Relaxed surfaces of CoBeMn2 (P42/mnm)

Miller indices refer to the conventional cell with roughly a = 8.0 Å, c = 2.9 Å. A slab's termination, or an adsorbate's site, needn't be the most stable one. Unless it was free, the lattice is the bulk crystal's, which may come from another functional.

A (100) slab (8 Be, 8 Co and 16 Mn atoms), relaxed in r2SCAN:
32
Lattice="2.8845 0 0 0 7.9384 0 0 0 28.3913" pbc="T T F"
Mn 1.442 2.794 7.005
Mn 0 5.17 7.07
Co 0 0.812 7.353
Be 1.442 7.085 7.664
Be 1.442 0.846 9.085
Mn 0 2.922 9.158
Mn 1.442 5.039 9.256
Co 0 7.042 9.338
Mn 0 1.033 11.138
Co 1.442 3.025 11.175
Be 0 4.786 11.346
Mn 1.442 6.834 11.28
Be 0 3.163 12.938
Co 1.442 4.917 13.145
Mn 1.442 1.098 13.228
Mn 0 6.926 13.36
Mn 1.442 2.957 15.031
Co 0 0.948 15.247
Mn 0 5.067 15.164
Be 1.442 7.133 15.454
Be 1.442 0.818 17.045
Mn 0 2.866 17.111
Co 0 6.995 17.216
Mn 1.442 5.003 17.253
Mn 0 1.072 19.136
Co 1.442 3.075 19.053
Mn 1.442 6.893 19.234
Be 0 4.818 19.305
Be 0 3.119 20.727
Co 1.442 4.785 21.037
Mn 1.442 1.205 21.323
Mn 0 6.768 21.387

A (210) slab (12 Be, 12 Co and 24 Mn atoms, net moment 0.9 μB), relaxed in r2SCAN:
48
Lattice="2.8845 0 0 0 17.7507 0 0 0 24.2138" pbc="T T F"
Mn 0 0.811 7.063
Mn 1.442 13.766 7.118
Be 1.442 4.912 7.603
Be 0 9.201 7.683
Mn 1.442 16.396 7.885
Mn 0 11.789 8.048
Co 0 3.252 8.136
Co 1.442 7.518 8.135
Co 0 14.61 8.881
Co 1.442 10.041 9.045
Mn 1.442 1.476 9.076
Mn 0 5.87 9.078
Be 0 8.378 9.715
Be 1.442 13.066 9.806
Mn 0 17.244 9.853
Mn 1.442 3.954 9.994
Be 1.442 15.225 10.555
Mn 0 11.16 10.691
Mn 1.442 6.77 10.929
Be 0 2.179 11.053
Co 0 13.725 11.468
Co 1.442 0.503 11.615
Mn 1.442 9.259 11.629
Mn 0 4.918 11.876
Mn 0 16.383 12.338
Co 1.442 3.047 12.599
Mn 1.442 12.042 12.585
Co 0 7.576 12.746
Be 0 1.372 13.161
Mn 1.442 14.531 13.285
Mn 0 10.14 13.522
Be 1.442 6.075 13.659
Mn 1.442 17.347 14.22
Mn 0 4.057 14.36
Be 1.442 8.234 14.408
Be 0 12.923 14.499
Mn 1.442 2.074 15.138
Mn 0 15.431 15.136
Co 1.442 11.26 15.169
Co 0 6.691 15.333
Co 0 0.298 16.077
Co 1.442 13.783 16.079
Mn 0 9.512 16.166
Mn 1.442 4.905 16.329
Be 0 12.1 16.53
Be 1.442 16.389 16.611
Mn 1.442 7.535 17.096
Mn 0 2.739 17.151

A (110) slab (8 Be, 8 Co and 16 Mn atoms, net moment 2.4 μB), relaxed in r2SCAN with the first 16 atoms held:
32
Lattice="2.8845 0 0 0 11.2265 0 0 0 24.122" pbc="T T F"
Be 1.442 1.133 10.012
Co 1.442 4.257 10.012
Co 1.442 6.97 10.012
Be 1.442 10.094 10.012
Be 0 5.613 11.145
Mn 0 2.741 11.327
Mn 0 8.486 11.327
Co 0 0 11.369
Mn 1.442 4.299 12.753
Mn 1.442 6.927 12.753
Mn 1.442 1.314 12.885
Mn 1.442 9.912 12.885
Mn 0 2.872 14.312
Co 0 5.613 14.269
Mn 0 8.354 14.312
Be 0 0 14.493
Mn 1.442 1.362 7.173
Mn 1.442 4.285 7.244
Mn 1.442 6.941 7.244
Mn 1.442 9.864 7.173
Co 0 0 8.63
Mn 0 2.779 8.69
Mn 0 8.447 8.69
Be 0 5.613 8.858
Co 1.442 1.381 15.649
Be 1.442 4.479 15.596
Be 1.442 6.748 15.596
Co 1.442 9.845 15.649
Be 0 0 16.659
Mn 0 2.889 17.033
Co 0 5.613 17.006
Mn 0 8.338 17.033

A (221) slab (24 Be, 24 Co and 48 Mn atoms, net moment 1 μB), relaxed in r2SCAN:
96
Lattice="9.8132 0 0 3.3915 9.2085 0 0 0 24.7252" pbc="T T F"
Mn 5.443 0.363 7.082
Mn 2.222 4.982 7.082
Mn 6.471 2.866 7.24
Mn 4.926 5.082 7.24
Mn 8.123 0.495 7.301
Be 3.939 2.747 7.304
Mn 9.068 2.928 7.288
Co 10.539 7.349 7.259
Mn 3.272 7.451 7.301
Mn 5.881 7.497 7.288
Co 7.392 5.155 7.403
Co 3.05 0.675 7.507
Co 1.687 2.629 7.507
Be 9.612 5.316 7.554
Be 8.31 7.183 7.554
Be 0.807 0.563 7.677
Be 2.17 1.513 9.331
Mn 4.721 1.672 9.292
Mn 3.201 3.852 9.292
Mn 10.479 3.928 9.329
Co 5.665 3.95 9.343
Be 7.974 4.142 9.318
Be 6.643 6.051 9.318
Mn 11.381 6.312 9.322
Mn 7.307 8.476 9.329
Mn 9.856 8.498 9.322
Co 9.693 1.63 9.361
Mn 7.261 1.708 9.37
Mn 4.112 6.224 9.37
Co 8.913 6.216 9.432
Co 4.88 8.533 9.361
Be 12.406 8.652 9.473
Be 0.494 0.344 11.126
Co 8.023 0.393 11.328
Mn 8.732 2.759 11.292
Be 6.216 2.953 11.343
Be 4.919 4.812 11.343
Co 7.189 5.014 11.289
Mn 5.607 7.241 11.292
Co 3.141 7.393 11.328
Mn 2.999 0.476 11.363
Mn 5.56 0.516 11.422
Mn 1.483 2.65 11.363
Co 3.948 2.753 11.384
Mn 2.406 5.039 11.422
Mn 9.675 5.132 11.439
Mn 8.16 7.305 11.439
Be 10.677 7.446 11.53
Be 11.98 8.354 13.196
Mn 9.59 1.459 13.286
Mn 7.046 1.552 13.303
Co 5.504 3.838 13.341
Mn 3.892 6.076 13.303
Mn 4.683 8.495 13.286
Co 2.263 1.578 13.436
Be 4.533 1.779 13.382
Be 3.236 3.638 13.382
Mn 10.533 3.832 13.433
Mn 7.969 3.941 13.362
Mn 6.453 6.115 13.362
Co 11.243 6.199 13.397
Co 9.702 8.407 13.397
Mn 7.236 8.559 13.433
Be 8.958 6.247 13.599
Co 0.539 0.376 15.294
Be 10.25 7.148 15.252
Mn 7.884 0.279 15.403
Mn 5.34 0.368 15.355
Be 2.809 0.541 15.407
Be 1.478 2.449 15.407
Co 3.787 2.641 15.382
Mn 6.251 2.739 15.433
Mn 8.786 2.664 15.397
Mn 2.191 4.883 15.355
Mn 4.731 4.919 15.433
Co 9.572 4.961 15.365
Be 7.282 5.079 15.394
Mn 2.987 7.302 15.403
Mn 5.536 7.324 15.397
Co 7.964 7.267 15.365
Be 8.645 6.029 17.048
Be 9.653 1.276 17.171
Co 7.765 3.963 17.218
Co 6.402 5.917 17.218
Be 4.533 8.617 17.171
Co 2.06 1.437 17.323
Mn 10.197 3.664 17.438
Be 5.513 3.844 17.421
Mn 11.143 6.097 17.424
Mn 6.962 8.303 17.438
Mn 9.572 8.349 17.424
Mn 4.526 1.51 17.485
Mn 2.981 3.726 17.485
Co 12.118 8.451 17.466
Mn 7.23 1.609 17.643
Mn 4.009 6.228 17.643

A (310) slab (20 Be, 20 Co and 40 Mn atoms, net moment 3.2 μB), relaxed in r2SCAN:
80
Lattice="2.8845 0 0 0 25.1033 0 0 0 26.7475" pbc="T T F"
Co 0 20.829 7.482
Be 0 8.114 7.55
Mn 1.442 12.583 7.617
Mn 1.442 0.036 7.826
Co 1.442 6.458 7.784
Mn 0 4.514 8.084
Mn 0 17.171 8.101
Be 1.442 19.139 8.15
Mn 0 10.55 8.32
Mn 0 23.098 8.377
Mn 1.442 15.018 8.802
Mn 1.442 2.421 8.98
Co 1.442 8.691 9.058
Be 1.442 21.23 9.143
Be 0 6.986 9.457
Co 0 13.115 9.504
Co 0 19.59 9.742
Be 0 0.503 9.849
Mn 1.442 5.071 10.196
Be 1.442 11.479 10.242
Co 1.442 23.835 10.233
Mn 1.442 17.658 10.267
Mn 0 15.612 10.828
Mn 0 9.506 10.85
Mn 0 21.993 10.916
Mn 0 3.11 10.952
Be 1.442 13.518 11.229
Mn 1.442 7.466 11.437
Co 1.442 1.178 11.475
Mn 1.442 20.002 11.66
Be 0 24.555 11.852
Co 0 11.923 11.969
Co 0 5.608 12.143
Be 0 18.094 12.36
Co 1.442 16.377 12.71
Mn 1.442 10.092 12.838
Mn 1.442 22.706 12.84
Be 1.442 3.997 12.872
Mn 0 14.407 13.144
Mn 0 1.975 13.313
Mn 0 8.066 13.434
Mn 0 20.737 13.603
Be 1.442 6.044 13.876
Mn 1.442 12.439 13.907
Mn 1.442 25.053 13.909
Co 1.442 18.768 14.037
Be 0 17.05 14.388
Co 0 4.433 14.604
Co 0 23.222 14.779
Be 0 10.589 14.896
Mn 1.442 15.142 15.088
Mn 1.442 2.575 15.311
Co 1.442 8.863 15.273
Be 1.442 21.626 15.518
Mn 0 6.932 15.796
Mn 0 13.152 15.832
Mn 0 0.536 15.897
Mn 0 19.533 15.919
Co 1.442 11.309 16.515
Mn 1.442 17.487 16.48
Be 1.442 23.665 16.505
Mn 1.442 4.971 16.552
Be 0 9.538 16.899
Co 0 15.555 17.005
Co 0 22.029 17.244
Be 0 3.055 17.29
Be 1.442 13.915 17.604
Co 1.442 1.35 17.69
Mn 1.442 7.62 17.767
Mn 1.442 20.127 17.946
Mn 0 12.047 18.371
Mn 0 24.594 18.427
Be 1.442 16.005 18.598
Mn 0 17.974 18.647
Mn 0 5.527 18.664
Mn 1.442 10.005 18.921
Co 1.442 3.583 18.964
Mn 1.442 22.562 19.131
Be 0 1.927 19.197
Co 0 14.315 19.265
